Relaxed structures: I4/mmm Cs2HgO2(001) on I-42d CuGaS2(110)

6 cells of Cs2HgO2(001) on 3 of CuGaS2(110), with [1-10] along [1-11]; the film is strained by +4.5% and −1.1% in the plane and −0.8% along its normal. The learned potential PET-MAD placed the film on the substrate, for up to three pairs of terminations. DFT then relaxed up to 6 Å on each side of the interface, with the rest of the substrate held and the rest of the film rigid, and the same atoms of each slab alone.

The interface (36 Cs, 36 Cu, 36 Ga, 18 Hg, 36 O and 72 S atoms), relaxed in r2SCAN+rVV10:
234
Lattice="6.4373 0 0 0.2435 18.2918 0 0 0 57.6" pbc="T T F"
S 3.248 2.337 6.937
S 1.183 8.434 6.937
S 5.556 14.531 6.937
S 5.389 5.406 7.261
S 3.324 11.504 7.261
S 1.26 17.601 7.261
Ga 2.929 0.373 7.782
Cu 5.068 3.237 7.79
Ga 0.864 6.47 7.782
Cu 3.003 9.334 7.79
Ga 5.237 12.568 7.782
Cu 0.939 15.431 7.79
Cu 2.353 2.87 8.958
Cu 0.289 8.968 8.958
Cu 4.661 15.065 8.958
S 2.195 5.25 9.136
Ga 4.312 6.092 9.134
S 6.568 11.347 9.136
Ga 2.247 12.189 9.134
S 4.503 17.445 9.136
Ga 6.62 18.287 9.134
S 0.088 2.283 9.169
S 4.461 8.38 9.169
S 2.397 14.477 9.169
S 3.263 2.287 11.002
Ga 5.424 3.061 11.013
S 5.42 5.346 11.02
Cu 1.143 6.093 10.998
S 1.199 8.384 11.002
Ga 3.359 9.158 11.013
S 3.355 11.443 11.02
Cu 5.516 12.19 10.998
S 5.572 14.482 11.002
Ga 1.295 15.255 11.013
S 1.29 17.541 11.02
Cu 3.451 18.287 10.998
Cu 0 0 12.889
S 6.467 2.285 12.89
Ga 2.186 3.049 12.889
S 2.218 5.337 12.887
Cu 4.373 6.097 12.889
S 4.402 8.382 12.89
Ga 0.122 9.146 12.889
S 0.153 11.434 12.887
Cu 2.308 12.194 12.889
S 2.337 14.48 12.89
Ga 4.495 15.243 12.889
S 4.526 17.531 12.887
Ga 3.219 0 14.765
S 3.25 2.288 14.766
Cu 5.405 3.049 14.765
S 5.434 5.334 14.763
Ga 1.154 6.097 14.765
S 1.185 8.385 14.766
Cu 3.34 9.146 14.765
S 3.37 11.431 14.763
Ga 5.527 12.194 14.765
S 5.558 14.482 14.766
Cu 1.276 15.243 14.765
S 1.305 17.528 14.763
Ga 0 0 16.64
S 0.031 2.288 16.639
Cu 2.186 3.049 16.64
S 2.216 5.334 16.642
Ga 4.373 6.097 16.64
S 4.404 8.385 16.639
Cu 0.122 9.146 16.64
S 6.588 11.431 16.642
Ga 2.308 12.194 16.64
S 2.34 14.482 16.639
Cu 4.495 15.243 16.64
S 4.524 17.528 16.642
Cu 3.219 0 18.516
S 3.248 2.285 18.514
Ga 5.405 3.049 18.516
S 5.436 5.337 18.518
Cu 1.154 6.097 18.516
S 1.183 8.382 18.514
Ga 3.34 9.146 18.516
S 3.372 11.434 18.518
Cu 5.527 12.194 18.516
S 5.556 14.48 18.514
Ga 1.276 15.243 18.516
S 1.307 17.531 18.518
Cu 0 0 20.392
S 6.467 2.285 20.394
Ga 2.186 3.049 20.392
S 2.218 5.337 20.39
Cu 4.373 6.097 20.392
S 4.402 8.382 20.394
Ga 0.122 9.146 20.392
S 0.153 11.434 20.39
Cu 2.308 12.194 20.392
S 2.337 14.48 20.394
Ga 4.495 15.243 20.392
S 4.526 17.531 20.39
Ga 3.219 0 22.268
S 3.25 2.288 22.269
Cu 5.405 3.049 22.268
S 5.434 5.334 22.266
Ga 1.154 6.097 22.268
S 1.185 8.385 22.269
Cu 3.34 9.146 22.268
S 3.37 11.431 22.266
Ga 5.527 12.194 22.268
S 5.558 14.482 22.269
Cu 1.276 15.243 22.268
S 1.305 17.528 22.266
Ga 0.01 0.013 24.135
S 6.452 2.297 24.141
Ga 4.391 6.11 24.139
S 4.391 8.394 24.142
Ga 2.32 12.208 24.137
S 2.315 14.492 24.141
Cu 2.181 3.035 24.167
S 2.234 5.333 24.155
Cu 6.557 9.133 24.172
S 0.163 11.432 24.16
Cu 4.481 15.226 24.166
S 4.534 17.526 24.155
S 3.233 2.175 26.021
Ga 5.35 3.023 26.032
S 5.49 5.317 25.992
S 1.181 8.271 26.021
Ga 3.295 9.126 26.038
S 3.413 11.42 25.992
S 5.525 14.377 26.029
Ga 1.201 15.22 26.028
S 1.334 17.517 25.996
Cu 1.308 5.897 26.216
Cu 5.669 12.002 26.22
Cu 3.593 18.089 26.206
Ga 1.884 3.425 27.334
Ga 6.271 9.537 27.316
Ga 4.158 15.658 27.3
Cu 6.101 0.177 27.414
Cu 4.078 6.279 27.417
Cu 1.978 12.384 27.392
S 6.425 2.347 27.923
S 4.378 8.448 27.918
S 2.28 14.556 27.911
S 2.251 5.373 28.219
S 0.16 11.485 28.232
S 4.508 17.601 28.234
Cs 1.84 0.766 31.158
Cs 5.069 3.873 31.179
Cs 5.09 9.989 31.32
Cs 1.952 13.004 31.298
Cs 1.878 6.932 31.362
Cs 5.281 16.051 31.378
O 1.879 3.809 31.743
O 5.069 0.835 31.751
O 5.107 6.905 31.767
O 1.902 9.981 31.79
O 5.153 13.019 31.791
O 2.029 16.072 31.793
Hg 5.045 0.826 33.709
Hg 1.857 3.821 33.7
Hg 5.102 6.9 33.725
Hg 1.908 9.965 33.746
Hg 5.171 13.005 33.747
Hg 2.028 16.059 33.749
O 5.021 0.806 35.678
O 1.837 3.849 35.671
O 5.098 6.901 35.693
O 1.918 9.948 35.712
O 5.189 12.996 35.713
O 2.021 16.043 35.715
Cs 1.808 0.804 36.066
Cs 5.068 3.852 36.066
Cs 1.89 6.901 36.066
Cs 5.149 9.95 36.066
Cs 1.971 12.998 36.066
Cs 5.23 16.047 36.066
Cs 5.027 0.804 38.55
Cs 1.849 3.853 38.55
Cs 5.108 6.902 38.55
Cs 1.93 9.95 38.55
Cs 5.189 12.999 38.55
Cs 2.011 16.047 38.55
O 1.808 0.804 38.939
O 5.067 3.852 38.939
O 1.889 6.901 38.939
O 5.148 9.95 38.939
O 1.97 12.998 38.939
O 5.229 16.047 38.939
Hg 1.807 0.803 40.922
Hg 5.066 3.852 40.922
Hg 1.888 6.9 40.922
Hg 5.148 9.949 40.922
Hg 1.97 12.998 40.922
Hg 5.229 16.046 40.922
O 1.807 0.803 42.904
O 5.066 3.852 42.904
O 1.888 6.9 42.904
O 5.147 9.949 42.904
O 1.969 12.997 42.904
O 5.228 16.046 42.904
Cs 5.027 0.804 43.294
Cs 1.849 3.852 43.294
Cs 5.108 6.901 43.294
Cs 1.93 9.95 43.294
Cs 5.189 12.998 43.294
Cs 2.011 16.047 43.294
Cs 1.808 0.804 45.778
Cs 5.067 3.853 45.778
Cs 1.889 6.902 45.778
Cs 5.149 9.95 45.778
Cs 1.97 12.999 45.778
Cs 5.23 16.047 45.778
O 5.027 0.804 46.168
O 1.849 3.852 46.168
O 5.108 6.901 46.168
O 1.93 9.95 46.168
O 5.189 12.998 46.168
O 2.011 16.047 46.168
Hg 5.028 0.806 48.134
Hg 1.85 3.854 48.134
Hg 5.109 6.903 48.134
Hg 1.931 9.952 48.134
Hg 5.191 13 48.134
Hg 2.013 16.049 48.134
O 5.032 0.808 50.098
O 1.854 3.857 50.098
O 5.113 6.905 50.098
O 1.935 9.954 50.098
O 5.195 13.002 50.098
O 2.017 16.051 50.098
Cs 1.81 0.806 50.615
Cs 5.07 3.855 50.615
Cs 1.892 6.904 50.615
Cs 5.151 9.952 50.615
Cs 1.973 13.001 50.615
Cs 5.232 16.05 50.615

The strained slab of I4/mmm Cs2HgO2(001) alone (36 Cs, 18 Hg and 36 O atoms), relaxed in r2SCAN+rVV10:
90
Lattice="6.4373 0 0 0.2435 18.2918 0 0 0 33.6" pbc="T T F"
Cs 1.821 0.802 7.18
Cs 5.08 3.85 7.18
Cs 1.902 6.899 7.18
Cs 5.161 9.948 7.18
Cs 1.983 12.996 7.18
Cs 5.242 16.045 7.18
O 5.042 0.803 7.62
O 1.864 3.852 7.62
O 5.123 6.9 7.62
O 1.945 9.949 7.62
O 5.204 12.998 7.62
O 2.026 16.046 7.62
Hg 5.038 0.8 9.585
Hg 1.859 3.849 9.585
Hg 5.119 6.897 9.585
Hg 1.941 9.946 9.585
Hg 5.2 12.995 9.585
Hg 2.022 16.043 9.585
O 5.033 0.798 11.55
O 1.855 3.846 11.55
O 5.115 6.895 11.55
O 1.937 9.944 11.55
O 5.196 12.992 11.55
O 2.018 16.041 11.55
Cs 1.819 0.798 11.944
Cs 5.078 3.846 11.944
Cs 1.9 6.895 11.944
Cs 5.159 9.944 11.944
Cs 1.981 12.992 11.944
Cs 5.24 16.041 11.944
Cs 5.037 0.798 14.428
Cs 1.859 3.847 14.428
Cs 5.118 6.895 14.428
Cs 1.94 9.944 14.428
Cs 5.199 12.993 14.428
Cs 2.021 16.041 14.428
O 1.818 0.798 14.817
O 5.077 3.846 14.817
O 1.899 6.895 14.817
O 5.159 9.944 14.817
O 1.981 12.992 14.817
O 5.24 16.041 14.817
Hg 1.818 0.797 16.8
Hg 5.077 3.846 16.8
Hg 1.899 6.894 16.8
Hg 5.158 9.943 16.8
Hg 1.98 12.992 16.8
Hg 5.239 16.04 16.8
O 1.817 0.797 18.782
O 5.076 3.845 18.782
O 1.898 6.894 18.782
O 5.157 9.943 18.782
O 1.979 12.991 18.782
O 5.239 16.04 18.782
Cs 5.037 0.798 19.172
Cs 1.859 3.846 19.172
Cs 5.119 6.895 19.172
Cs 1.94 9.944 19.172
Cs 5.2 12.992 19.172
Cs 2.022 16.041 19.172
Cs 1.818 0.798 21.656
Cs 5.078 3.847 21.656
Cs 1.9 6.895 21.656
Cs 5.159 9.944 21.656
Cs 1.981 12.993 21.656
Cs 5.24 16.041 21.656
O 5.037 0.798 22.046
O 1.859 3.846 22.046
O 5.118 6.895 22.046
O 1.94 9.944 22.046
O 5.199 12.992 22.046
O 2.021 16.041 22.046
Hg 5.039 0.8 24.012
Hg 1.861 3.848 24.012
Hg 5.12 6.897 24.012
Hg 1.942 9.946 24.012
Hg 5.201 12.994 24.012
Hg 2.023 16.043 24.012
O 5.043 0.802 25.976
O 1.865 3.85 25.976
O 5.124 6.899 25.976
O 1.946 9.948 25.976
O 5.205 12.996 25.976
O 2.027 16.045 25.976
Cs 1.821 0.8 26.493
Cs 5.08 3.849 26.493
Cs 1.902 6.898 26.493
Cs 5.161 9.946 26.493
Cs 1.983 12.995 26.493
Cs 5.242 16.044 26.493
